Relaxed structures from a DFT study of an ordered monolayer of the sulfonic acid C12H26O3S (R-SO3H → RSO3* + ½ H2, R = dodecyl) on bare Ru(0001)

They can include metastable forms, forms that only their symmetry keeps from distorting, and reference structures, such as a clean host or a free molecule. Many lattices were held, and may come from another functional. Learned potentials proposed many of the starting structures, and made any amorphous part.

A slab (24 C, 50 H, 6 O, 28 Ru and 2 S atoms), relaxed in rev-vdW-DF2 with the first 14 atoms held:
110
Lattice="-9.4395 2.3357 0 0 -4.6713 0 0 0 42" pbc="T T F"
Ru -5.394 -3.114 1
Ru -2.697 -3.114 1
Ru 0 -3.114 1
Ru -6.742 -0.779 1
Ru -4.045 -0.779 1
Ru -1.349 -0.779 1
Ru -8.091 1.557 1
Ru -1.349 -3.893 3.126
Ru -8.091 -1.557 3.126
Ru -5.394 -1.557 3.126
Ru -2.697 -1.557 3.126
Ru 0 -1.557 3.126
Ru -6.742 0.779 3.126
Ru -4.045 0.779 3.126
Ru -5.395 -3.109 5.267
Ru -2.691 -3.121 5.275
Ru -9.436 -0.779 5.29
Ru -6.737 -0.781 5.279
Ru -4.052 -0.782 5.269
Ru -1.339 -0.78 5.283
Ru -8.092 1.555 5.288
Ru -1.345 -3.897 7.334
Ru -8.071 -1.566 7.338
Ru -5.391 -1.565 7.296
Ru -2.709 -1.57 7.307
Ru -9.435 0.775 7.345
Ru -6.718 0.784 7.339
Ru -4.068 0.782 7.321
O -1.506 -3.979 9.543
O -8.019 -1.433 9.548
O -2.754 -1.45 9.46
O -3.994 0.689 9.524
O -9.282 0.697 9.575
O -6.796 0.709 9.563
S -2.748 -0.029 9.897
S -8.035 -0.006 9.959
H -4.102 -1.866 11.462
C -2.788 -0.165 11.666
C -7.995 -0.045 11.754
H -9.259 -1.778 11.85
H -1.84 -0.661 11.927
H -7.032 -0.53 11.987
H -4.91 -0.378 11.964
H -2.779 -3.813 12.073
C -3.998 -0.98 12.114
H -7.943 1.008 12.079
H -0.665 -2.602 12.164
C -9.165 -0.808 12.37
H -5.06 -3.204 13.363
C -3.862 -1.414 13.57
H -2.898 -1.946 13.701
H -5.96 -1.79 13.917
C -8.984 -1.031 13.88
H -0.76 -0.479 13.949
C -4.996 -2.322 14.03
H -8.022 -1.549 14.056
H -3.803 -0.529 14.231
H -1.636 -3.677 14.369
H -8.902 -0.057 14.402
C -0.668 -4.198 14.506
H -5.995 0.079 15.312
C -4.832 -2.773 15.477
H -3.855 -3.283 15.592
H -6.92 1.486 15.844
H -1.665 -1.652 15.945
C -0.475 -4.517 15.992
C -5.944 0.975 15.961
H -4.779 -1.885 16.136
H -8.942 1.98 16.133
H -2.562 -0.216 16.441
H -0.409 -3.578 16.575
C -1.589 -0.732 16.558
H -6.929 -1.274 17.282
C -5.765 0.548 17.415
H -4.785 0.044 17.529
H -7.848 0.136 17.813
H -2.583 -2.932 17.925
C -6.87 -0.374 17.923
C -1.401 -1.12 18.025
H -5.712 -3.225 18.059
H -0.427 -1.634 18.147
H -3.488 -1.512 18.447
C -2.514 -2.026 18.557
H -1.336 -0.207 18.648
H -7.867 -2.597 19.268
C -6.675 -0.792 19.379
H -5.699 -1.305 19.48
H -8.754 -1.175 19.821
C -7.782 -1.698 19.91
H -3.525 0.433 19.928
C -2.323 -2.436 20.018
H -6.601 0.111 20.014
H -1.354 -2.961 20.127
H -4.41 -2.806 20.456
C -3.44 -3.33 20.557
H -2.243 -1.53 20.647
H -8.826 0.762 21.27
H -6.603 -2.664 21.436
C -7.567 -2.128 21.361
H -4.514 -0.838 21.942
H -0.21 -0.129 21.894
C -8.692 1.66 21.895
C -3.237 -3.741 22.017
H -7.462 -1.231 21.998
H -2.28 0.386 22.108
H -3.129 -2.833 22.639
C -4.371 0.063 22.561
H -5.326 0.613 22.567
H -8.499 1.328 22.927
H -4.172 -0.266 23.593

A slab (24 C, 50 H, 6 O, 28 Ru and 2 S atoms), relaxed in rev-vdW-DF2 with the first 14 atoms held:
110
Lattice="-9.4395 2.3357 0 0 -4.6713 0 0 0 42" pbc="T T F"
Ru -5.394 -3.114 1
Ru -2.697 -3.114 1
Ru 0 -3.114 1
Ru -6.742 -0.779 1
Ru -4.045 -0.779 1
Ru -1.349 -0.779 1
Ru -8.091 1.557 1
Ru -1.349 -3.893 3.126
Ru -8.091 -1.557 3.126
Ru -5.394 -1.557 3.126
Ru -2.697 -1.557 3.126
Ru 0 -1.557 3.126
Ru -6.742 0.779 3.126
Ru -4.045 0.779 3.126
Ru -5.398 -3.116 5.281
Ru -2.692 -3.117 5.277
Ru -9.438 -0.783 5.278
Ru -6.743 -0.774 5.28
Ru -4.047 -0.783 5.283
Ru -1.343 -0.78 5.273
Ru -8.081 1.554 5.273
Ru -1.351 -3.898 7.301
Ru -8.09 -1.568 7.346
Ru -2.682 -1.553 7.325
Ru -9.437 0.774 7.337
Ru -6.743 0.767 7.306
Ru -4.05 0.771 7.338
Ru -5.411 -1.553 7.352
O -8.145 -1.722 9.481
O -2.769 -1.607 9.483
O -0.072 -1.444 9.461
O -4.023 0.935 9.536
O -5.255 -1.607 9.582
S -3.993 -2.306 9.954
S -8.791 1.882 10.316
H -7.129 0.206 10.388
C -7.443 0.992 11.097
H -6.638 -2.936 11.175
O -0.187 -4.579 11.363
H -2.554 -4.016 11.615
C -3.876 -2.31 11.732
H -1.741 -2.512 12.009
H -3.866 -1.249 12.032
H -4.815 -2.765 12.083
C -2.655 -3.094 12.211
H -8.743 -0.209 12.342
H -6.542 -1.28 12.453
C -7.851 0.43 12.457
H -5.775 0.193 13.044
C -6.72 -0.387 13.077
H -8.13 1.264 13.125
H -1.559 -0.571 13.524
C -2.764 -3.453 13.696
H -3.726 0.696 13.876
H -0.659 -3.823 14.027
C -1.62 0.322 14.174
H -2.804 -2.534 14.311
H -5.765 -2.595 14.484
C -6.984 -0.812 14.52
H -7.936 -1.373 14.571
H -4.891 -1.135 14.954
C -5.853 -1.669 15.086
H -7.126 0.088 15.151
H -0.606 -1.933 15.447
C -1.758 -0.107 15.634
H -2.733 -0.615 15.78
H -9.1 1.806 15.945
C -0.634 -1.036 16.095
H -1.789 -3.885 16.287
H -4.84 0.816 16.431
C -6.015 -2.046 16.557
H -6.984 -2.562 16.702
H -3.914 -2.428 16.894
C -4.883 -2.942 17.056
H -6.068 -1.129 17.174
H -9.049 -0.954 17.396
C -0.76 -1.46 17.558
H -1.736 -1.962 17.711
H -8.101 0.455 17.873
C -9.076 -0.047 18.031
H -0.788 -0.559 18.2
H -3.851 -0.494 18.351
C -4.998 -3.34 18.526
H -5.967 0.823 18.695
H -2.891 -3.75 18.78
C -3.859 0.419 18.978
H -5.022 -2.432 19.158
H -8.026 -2.266 19.356
C -9.203 -0.452 19.5
H -0.736 -3.296 19.656
H -7.104 -0.844 19.846
C -8.075 -1.359 19.989
H -9.239 0.457 20.13
H -2.789 -1.808 20.265
C -3.923 0.022 20.453
H -1.812 -0.387 20.62
H -4.884 -0.486 20.659
C -2.766 -0.885 20.873
H -3.923 0.933 21.082
H -6.945 1.131 21.327
C -8.215 -1.77 21.456
H -9.168 -2.315 21.593
C -7.052 -2.634 21.944
H -6.099 -2.082 21.883
H -8.293 -0.862 22.082
C -2.776 -1.239 22.358
H -1.931 -1.896 22.623
H -3.706 -1.761 22.64
H -2.705 -0.332 22.981
H -7.188 1.721 22.99

A slab (24 C, 50 H, 6 O, 28 Ru and 2 S atoms), relaxed in rev-vdW-DF2 with the first 14 atoms held:
110
Lattice="-9.4395 2.3357 0 0 -4.6713 0 0 0 42" pbc="T T F"
Ru -5.394 -3.114 1
Ru -2.697 -3.114 1
Ru 0 -3.114 1
Ru -6.742 -0.779 1
Ru -4.045 -0.779 1
Ru -1.349 -0.779 1
Ru -8.091 1.557 1
Ru -1.349 -3.893 3.126
Ru -8.091 -1.557 3.126
Ru -5.394 -1.557 3.126
Ru -2.697 -1.557 3.126
Ru 0 -1.557 3.126
Ru -6.742 0.779 3.126
Ru -4.045 0.779 3.126
Ru -5.399 -3.115 5.284
Ru -2.687 -3.117 5.269
Ru -0.002 -3.116 5.278
Ru -6.743 -0.778 5.289
Ru -4.048 -0.784 5.276
Ru -1.344 -0.773 5.266
Ru -8.086 1.555 5.287
Ru -1.347 -3.9 7.296
Ru -8.107 -1.564 7.338
Ru -5.393 -1.559 7.334
Ru -2.671 -1.552 7.321
Ru -0.022 -1.549 7.336
Ru -6.743 0.776 7.345
Ru -4.03 0.769 7.309
O -5.232 -1.636 9.546
O -2.745 -1.64 9.525
O -3.988 0.893 9.463
O -8.164 -1.427 9.551
O -9.386 0.716 9.555
O -6.899 0.701 9.568
S -3.99 -2.358 9.9
S -8.147 0.002 9.954
H -2.632 0.481 11.469
C -3.949 -2.49 11.67
C -8.19 -0.019 11.748
H -4.896 -2.987 11.934
H -6.916 -1.745 11.852
H -1.826 -2.7 11.973
H -9.152 -0.501 11.987
C -2.738 -3.303 12.122
H -3.958 -1.466 12.077
H -8.241 1.038 12.061
H -6.08 -0.228 12.176
C -7.019 -0.777 12.373
H -1.667 -0.848 13.374
C -2.878 -3.738 13.577
H -3.84 0.397 13.702
H -0.78 -4.103 13.947
C -7.213 -1.003 13.879
H -5.987 -2.78 13.951
H -8.174 -1.527 14.044
C -1.742 0.03 14.045
H -2.944 -2.853 14.238
H -5.125 -1.303 14.389
H -7.306 -0.032 14.404
C -6.091 -1.831 14.513
H -0.747 -2.244 15.326
C -1.922 -0.431 15.488
H -2.898 -0.946 15.586
H -9.277 1.497 15.887
C -6.301 -2.16 15.993
C -0.813 -1.354 15.982
H -5.096 0.716 15.953
H -7.271 -2.68 16.116
H -1.987 0.452 16.152
H -4.218 -2.515 16.469
C -5.188 -3.039 16.569
H -6.384 -1.225 16.581
H -9.274 -1.271 17.304
C -1.016 -1.795 17.429
H -1.995 -2.305 17.518
H -4.201 -0.57 17.934
H -8.38 0.141 17.876
C -9.356 -0.377 17.954
C -5.396 1.233 18.03
H -1.087 -0.901 18.078
H -6.368 0.712 18.132
H -3.314 -3.819 18.488
C -4.287 0.33 18.574
H -5.476 -2.53 18.658
H -8.363 -2.597 19.311
C -0.147 -3.147 19.399
H -1.118 -3.676 19.467
H -3.286 -1.885 19.941
H -7.517 -1.165 19.903
H -0.253 -2.251 20.039
C -8.482 -1.705 19.957
C -4.504 -0.096 20.026
H -5.469 -0.631 20.108
H -2.424 -0.454 20.506
C -3.391 -0.986 20.579
H -4.605 0.804 20.662
H -7.434 0.771 21.326
C -8.736 -2.15 21.397
H -0.251 -0.369 21.437
H -2.321 -3.166 21.967
H -6.668 -2.449 22.007
C -3.624 -1.416 22.028
H -8.877 -1.26 22.037
C -7.612 1.655 21.961
H -4.576 -1.974 22.088
C -2.495 -2.276 22.593
H -1.548 -1.713 22.635
H -3.76 -0.518 22.657
H -7.838 1.3 22.978
H -2.72 -2.62 23.614

A slab (12 C, 25 H, 3 O, 16 Ru and 1 S atoms), relaxed in rev-vdW-DF2 with the first 8 atoms held:
57
Lattice="-5.394 0 0 0 -4.6713 0 0 0 42" pbc="T T F"
Ru -2.697 -3.114 1
Ru 0 -3.114 1
Ru -4.045 -0.779 1
Ru -1.349 -0.779 1
Ru -4.045 -3.893 3.126
Ru -1.349 -3.893 3.126
Ru -2.697 -1.557 3.126
Ru 0 -1.557 3.126
Ru -2.693 -3.121 5.27
Ru -0.004 -3.119 5.273
Ru -4.046 -0.79 5.274
Ru -1.347 -0.782 5.274
Ru -4.045 -3.901 7.322
Ru -1.346 -3.895 7.297
Ru -2.675 -1.574 7.336
Ru -0.022 -1.571 7.348
O -4.024 -4.019 9.511
O -2.791 -1.493 9.537
O -5.285 -1.47 9.61
S -4.023 -0.771 9.947
H -2.285 -3.942 11.435
C -3.922 -0.656 11.724
H -4.767 -0.009 12.012
H -4.096 -1.669 12.123
H -1.799 -0.849 12.069
C -2.573 -0.066 12.149
H -0.841 -2.962 13.236
C -2.616 -4.15 13.561
H -3.353 -3.324 13.587
C -1.255 -3.628 14.021
H -0.548 -4.476 14.109
H -2.986 -0.234 14.282
H -4.864 -1.77 15.019
H -1.987 -2.004 15.247
C -1.304 -2.869 15.347
C -5.328 -2.382 15.819
H -4.657 -3.252 15.96
H -1.752 -3.516 16.127
H -3.521 -0.503 16.804
H -0.643 -0.685 16.959
C -5.382 -1.565 17.109
C -4.01 -1.102 17.598
H -3.358 -1.984 17.753
H -0.474 -2.168 17.902
H -2.21 -3.884 18.598
H -4.72 -4.07 18.728
C -4.07 -0.281 18.886
C -2.699 -4.494 19.383
H -2.047 -0.705 19.527
H -4.564 -0.879 19.677
H -0.875 -2.624 20.405
H -3.411 -2.81 20.538
C -2.758 -3.691 20.683
C -1.38 -3.241 21.168
H -0.729 -4.107 21.371
H -3.244 -4.304 21.465
H -1.445 -2.643 22.09

A slab (12 C, 25 H, 3 O, 16 Ru and 1 S atoms), relaxed in rev-vdW-DF2 with the first 8 atoms held:
57
Lattice="2.697 4.6713 0 -2.697 4.6713 0 0 0 42" pbc="T T F"
Ru 0 1.557 1
Ru -1.348 3.893 1
Ru 1.348 3.893 1
Ru 0 6.228 1
Ru 0 3.114 3.126
Ru -1.349 5.45 3.126
Ru 1.348 5.45 3.126
Ru 0 7.786 3.126
Ru -0.001 1.556 5.284
Ru -1.349 3.891 5.273
Ru 1.35 3.894 5.275
Ru -0.002 6.228 5.277
Ru 0.004 3.119 7.326
Ru -1.348 5.442 7.336
Ru 1.34 5.451 7.343
Ru 0.001 7.787 7.289
O 0.054 3.002 9.507
O -1.482 5.478 9.556
O 1.435 5.571 9.604
S 0.009 1.581 9.949
H -0.817 7.545 11.44
C 0.075 1.714 11.727
H -0.713 2.444 11.972
H -0.21 0.734 12.14
H -0.557 5.99 12.239
C -1.241 6.857 12.195
H -2.043 3.785 13.314
H 0.778 3.823 13.422
C 1.385 2.904 13.544
C 0.063 7.945 14.101
H 0.845 2.283 14.285
H 0.625 7.02 14.341
H -0.71 4.997 15.101
H 2.15 5.1 15.08
C 0 8.842 15.337
C -1.322 4.532 15.899
H 2.094 3.677 16.123
H -0.786 3.605 16.185
H 0.78 1.731 16.809
H 0.608 6.286 16.88
C -1.388 5.473 17.101
C -0.016 5.83 17.674
H -2.009 5.013 17.894
H 0.509 4.9 17.971
H -0.607 7.708 18.571
H -0.787 2.915 18.68
C -0.089 6.775 18.873
C 1.277 7.124 19.463
H -0.723 6.322 19.659
H 1.798 6.192 19.759
H -2.024 4.317 20.375
H 0.517 4.205 20.499
C -1.501 3.388 20.671
C -0.13 3.729 21.254
H 0.565 7.592 21.449
H 0.387 2.819 21.603
H -0.21 4.417 22.111

A slab (12 C, 25 H, 3 O, 16 Ru and 1 S atoms), relaxed in rev-vdW-DF2 with the first 8 atoms held:
57
Lattice="2.697 4.6713 0 -2.697 4.6713 0 0 0 42" pbc="T T F"
Ru 0 1.557 1
Ru -1.348 3.893 1
Ru 1.348 3.893 1
Ru 0 6.228 1
Ru 0 3.114 3.126
Ru -1.349 5.45 3.126
Ru 1.348 5.45 3.126
Ru 0 7.786 3.126
Ru -0.001 1.558 5.278
Ru -1.348 3.894 5.283
Ru 1.35 3.894 5.273
Ru -0.002 6.223 5.275
Ru 0.01 3.121 7.333
Ru 1.347 5.446 7.29
Ru -1.357 5.451 7.347
Ru 0 7.775 7.323
O -0.07 3.237 9.544
O 0.154 7.738 9.497
O -1.453 5.29 9.63
S -1.363 3.846 9.958
H -0.74 7.675 11.629
C -1.385 3.65 11.743
H -0.832 2.708 11.889
H -0.782 4.474 12.158
C -0.093 8.215 12.343
H 2.165 4.551 12.475
H 0.665 1.951 13.437
H 0.494 6.504 13.513
C -0.055 7.454 13.673
C 1.258 2.449 14.229
H 0.529 8.014 14.427
H 0.713 3.383 14.477
H -0.842 5.281 15.187
H 2.023 5.384 15.2
C -1.386 6.21 15.455
C -0.067 1.171 16.005
H -0.605 2.095 16.299
H -0.786 6.689 16.252
H -2.173 3.961 16.894
H 0.695 4.085 16.969
C -0.003 0.217 17.197
C 1.323 4.528 17.767
H -2.078 5.337 17.995
H 0.801 5.454 18.079
H -0.783 7.308 18.635
H -0.603 2.759 18.748
C 1.397 3.565 18.951
C 0.031 3.209 19.536
H 2.032 4.005 19.743
H -0.488 4.138 19.845
H 0.631 1.331 20.425
H 0.788 6.118 20.54
C 0.109 2.258 20.731
C 1.432 6.582 21.305
H 0.738 2.714 21.518
H 0.915 7.488 21.664
H 1.508 5.881 22.151

A slab (12 C, 25 H, 3 O, 20 Ru and 1 S atoms), relaxed in rev-vdW-DF2 with the first 10 atoms held:
61
Lattice="-6.7425 -2.3357 0 0 -4.6713 0 0 0 42" pbc="T T F"
Ru -4.045 -5.45 1
Ru -5.394 -3.114 1
Ru -2.697 -3.114 1
Ru 0 -3.114 1
Ru -1.349 -0.779 1
Ru -5.394 -6.228 3.126
Ru -4.045 -3.893 3.126
Ru -1.349 -3.893 3.126
Ru -2.697 -1.557 3.126
Ru 0 -1.557 3.126
Ru -6.74 -5.455 5.279
Ru -4.044 -5.456 5.277
Ru -5.392 -3.122 5.276
Ru -2.691 -3.122 5.271
Ru -1.348 -0.786 5.272
Ru -5.392 -6.237 7.334
Ru -1.373 -3.896 7.311
Ru -2.665 -1.559 7.31
Ru -4 -3.912 7.356
Ru -0.04 -1.574 7.365
O -5.366 -6.351 9.505
O -6.629 -3.801 9.61
O -4.134 -3.821 9.573
S -5.371 -3.096 9.965
H -6.599 -5.915 11.636
C -5.296 -2.969 11.74
H -1.445 -0.843 11.827
H -4.288 -2.558 11.913
H -5.322 -3.999 12.129
C -6.385 -6.744 12.335
C -0.943 -0.441 12.727
H -2.187 -3.344 12.787
H -5.958 -6.285 13.245
H -3.724 -5.258 13.315
H -0.708 -1.304 13.379
C -1.869 -4.151 13.475
C -3.096 -4.804 14.108
H -1.289 -3.653 14.279
H -4.234 -2.967 14.302
H -5.788 -4.918 14.788
H -2.772 -0.97 14.757
C -3.931 -3.822 14.935
C -5.17 -4.445 15.575
H -3.289 -3.39 15.728
H -6.378 -2.65 15.66
H -4.861 -5.266 16.249
H -1.101 -2.297 16.202
C -6.042 -3.452 16.345
H -1.782 -4.694 17.046
C -0.517 -1.779 16.989
H -5.439 -2.951 17.128
H -3.209 -2.031 17.547
H -0.174 -2.573 17.681
C -1.438 -0.816 17.737
H -3.973 -4.449 18.435
C -2.652 -1.515 18.352
H -0.866 -4.971 18.533
H -2.304 -2.312 19.035
C -3.596 -5.244 19.099
H -4.466 -5.785 19.506
H -3.084 -4.755 19.944

A slab (12 C, 25 H, 3 O, 20 Ru and 1 S atoms), relaxed in rev-vdW-DF2 with the first 10 atoms held:
61
Lattice="-6.7425 -2.3357 0 0 -4.6713 0 0 0 42" pbc="T T F"
Ru -4.045 -5.45 1
Ru -5.394 -3.114 1
Ru -2.697 -3.114 1
Ru 0 -3.114 1
Ru -1.349 -0.779 1
Ru -5.394 -6.228 3.126
Ru -4.045 -3.893 3.126
Ru -1.349 -3.893 3.126
Ru -2.697 -1.557 3.126
Ru 0 -1.557 3.126
Ru -6.737 -5.452 5.277
Ru -4.048 -5.454 5.276
Ru -5.394 -3.118 5.272
Ru -2.699 -3.122 5.277
Ru -1.349 -0.786 5.265
Ru -1.352 -3.892 7.325
Ru -2.645 -1.554 7.313
Ru -0.046 -1.564 7.32
Ru -5.404 -6.248 7.357
Ru -4.027 -3.893 7.361
O -5.473 -6.408 9.468
O -4.05 -3.772 9.464
S -4.806 -2.783 10.322
H -2.916 -1.408 10.512
O -5.721 -3.427 11.234
C -3.54 -1.937 11.255
H -2.27 -3.671 11.428
H -4.082 -5.859 11.858
C -2.726 -2.919 12.097
H -1.02 -1.597 12.191
H -0.307 -3.929 12.834
H -3.401 -3.458 12.787
C -1.619 -2.214 12.882
H -5.68 -4.301 13.567
C -0.696 -3.212 13.583
H -2.066 -1.524 13.623
C -6.261 -4.89 14.301
H -1.281 -3.814 14.307
H -4.989 -1.973 14.256
H -3.538 -4.707 14.928
C -5.343 -5.898 14.994
H -6.637 -4.163 15.047
H -5.927 -6.472 15.74
C -4.143 -5.249 15.684
H -2.888 -2.345 15.729
H -1.463 -5.021 16.335
H -4.5 -4.475 16.389
C -3.246 -1.567 16.43
C -2.049 -0.894 17.102
H -0.767 -2.641 17.15
H -3.844 -2.102 17.194
H -6.105 -2.959 17.682
H -2.414 -4.792 17.805
C -1.123 -1.857 17.846
H -5.33 -5.215 18.549
C -6.664 -3.488 18.476
H -1.696 -2.387 18.632
C -5.719 -4.431 19.22
H -0.281 -0.366 19.165
H -4.855 -3.89 19.639
H -6.235 -4.937 20.053

A slab (12 C, 25 H, 3 O, 20 Ru and 1 S atoms), relaxed in rev-vdW-DF2 with the first 10 atoms held:
61
Lattice="-6.7425 -2.3357 0 0 -4.6713 0 0 0 42" pbc="T T F"
Ru -4.045 -5.45 1
Ru -5.394 -3.114 1
Ru -2.697 -3.114 1
Ru 0 -3.114 1
Ru -1.349 -0.779 1
Ru -5.394 -6.228 3.126
Ru -4.045 -3.893 3.126
Ru -1.349 -3.893 3.126
Ru -2.697 -1.557 3.126
Ru 0 -1.557 3.126
Ru -6.737 -5.457 5.271
Ru -4.043 -5.456 5.279
Ru -5.395 -3.122 5.272
Ru -2.696 -3.122 5.277
Ru -1.348 -0.785 5.278
Ru -5.421 -6.232 7.311
Ru -6.711 -3.895 7.31
Ru -2.696 -1.566 7.336
Ru -4.086 -3.91 7.361
Ru -1.304 -3.911 7.358
O -2.692 -1.684 9.514
O -3.937 -3.816 9.59
O -1.44 -3.815 9.582
S -2.687 -3.103 9.963
H -4.425 -1.731 11.532
C -2.663 -2.992 11.738
H -1.756 -2.402 11.944
H -5.236 -4.066 12.06
H -2.502 -4.018 12.105
C -3.938 -2.351 12.307
H -0.024 -4.596 12.728
C -4.922 -3.378 12.866
H -3.646 -1.657 13.115
C -6.146 -2.732 13.515
H -4.398 -3.993 13.624
H -0.556 -2.227 13.679
H -5.818 -6.583 14.182
H -2.088 -4.927 14.194
C -0.246 -1.383 14.324
C -1.476 -0.751 14.973
H -6.355 -4.169 15.114
H -2.676 -2.553 15.055
H -4.166 -5.256 15.618
H -1.153 -4.613 15.656
C -2.347 -1.747 15.739
C -3.568 -5.775 16.394
H -4.805 -2.88 16.432
H -1.735 -2.245 16.515
H -6.268 -5.582 17.026
H -3.235 -4.986 17.094
C -4.463 -2.096 17.136
C -5.675 -6.113 17.797
H -0.189 -0.864 17.826
H -3.867 -2.621 17.908
H -5.33 -5.332 18.502
H -1.665 -3.573 18.458
C -6.58 -2.428 18.535
C -1.038 -4.093 19.202
H -5.984 -2.965 19.297
H -1.675 -4.825 19.724
H -0.714 -3.341 19.941
